Relaxed crystal structures

Rb3Sb2Br9 (P-3m1), relaxed in PBE:
{"group": "P-3m1", "cell": {"a": 8.027, "c": 9.842}, "sites": [["Rb", "1a", 0, 0, 0], ["Rb", "2d", "1/3", "2/3", 0.3329], ["Sb", "2d", "1/3", "2/3", 0.813], ["Br", "3e", 0.5, 0, 0], ["Br", "6i", 0.1714, 0.8286, 0.6636]]}

RbYbBr3 (Pnma), relaxed in PBE:
{"group": "Pnma", "cell": {"a": 8.156, "b": 11.338, "c": 7.898}, "sites": [["Rb", "4c", 0.0609, 0.25, 0.9822], ["Yb", "4b", 0, 0, 0.5], ["Br", "4c", 0.4824, 0.25, 0.0824], ["Br", "8d", 0.2949, 0.0424, 0.7025]]}

Rb3Lu2Br9 (P-3m1), relaxed in PBE:
{"group": "P-3m1", "cell": {"a": 7.832, "c": 9.836}, "sites": [["Rb", "1a", 0, 0, 0], ["Rb", "2d", "1/3", "2/3", 0.3669], ["Lu", "2d", "1/3", "2/3", 0.8206], ["Br", "3e", 0.5, 0, 0], ["Br", "6i", 0.1674, 0.8326, 0.677]]}

RbBa2Br5 (I4/mcm), relaxed in PBE:
{"group": "I4/mcm", "cell": {"a": 9.047, "c": 15.037}, "sites": [["Rb", "4a", 0, 0, 0.25], ["Ba", "8h", 0.1581, 0.6581, 0], ["Br", "4c", 0, 0, 0], ["Br", "16l", 0.1466, 0.6466, 0.3677]]}

RbLuBr4 (I41/a), relaxed in PBE:
{"group": "I4_1/a", "origin": 2, "cell": {"a": 7.688, "c": 16.895}, "sites": [["Lu", "4a", 0, 0.25, 0.125], ["Rb", "4b", 0, 0.25, 0.625], ["Br", "16f", 0.1558, 0.0105, 0.2098]]}

RbLuBr4 (P2/c), relaxed in PBE:
{"group": "P2/c", "cell": {"a": 7.594, "b": 8.871, "c": 7.332, "beta": 91.73}, "sites": [["Lu", "2f", 0.5, 0.3615, 0.25], ["Rb", "2e", 0, 0.8376, 0.25], ["Br", "4g", 0.3025, 0.4077, 0.5625], ["Br", "4g", 0.2653, 0.1556, 0.1351]]}

RbLu2Br7 (P21/m), relaxed in PBE:
{"group": "P2_1/m", "cell": {"a": 8.29, "b": 13.199, "c": 7.457, "beta": 85.56}, "sites": [["Rb", "2e", 0.5594, 0.25, 0.4611], ["Lu", "4f", 0.1427, 0.3901, 0.8996], ["Br", "4f", 0.1179, 0.5028, 0.2119], ["Br", "4f", 0.3736, 0.4947, 0.7226], ["Br", "2e", 0.125, 0.25, 0.6162], ["Br", "2e", 0.9218, 0.25, 0.0695], ["Br", "2e", 0.3666, 0.25, 0.0211]]}

RbLuBr4 (Cmc21), relaxed in PBE:
{"group": "Cmc2_1", "cell": {"a": 5.57, "b": 21.059, "c": 7.911}, "sites": [["Rb", "4a", 0.5, 0.3382, 0.455], ["Lu", "4a", 0, 0.4114, 0.0114], ["Br", "4a", 0, 0.3043, 0.1984], ["Br", "4a", 0, 0.3444, 0.7278], ["Br", "4a", 0, 0.4723, 0.3389], ["Br", "4a", 0.5, 0.4217, 0.0297]]}
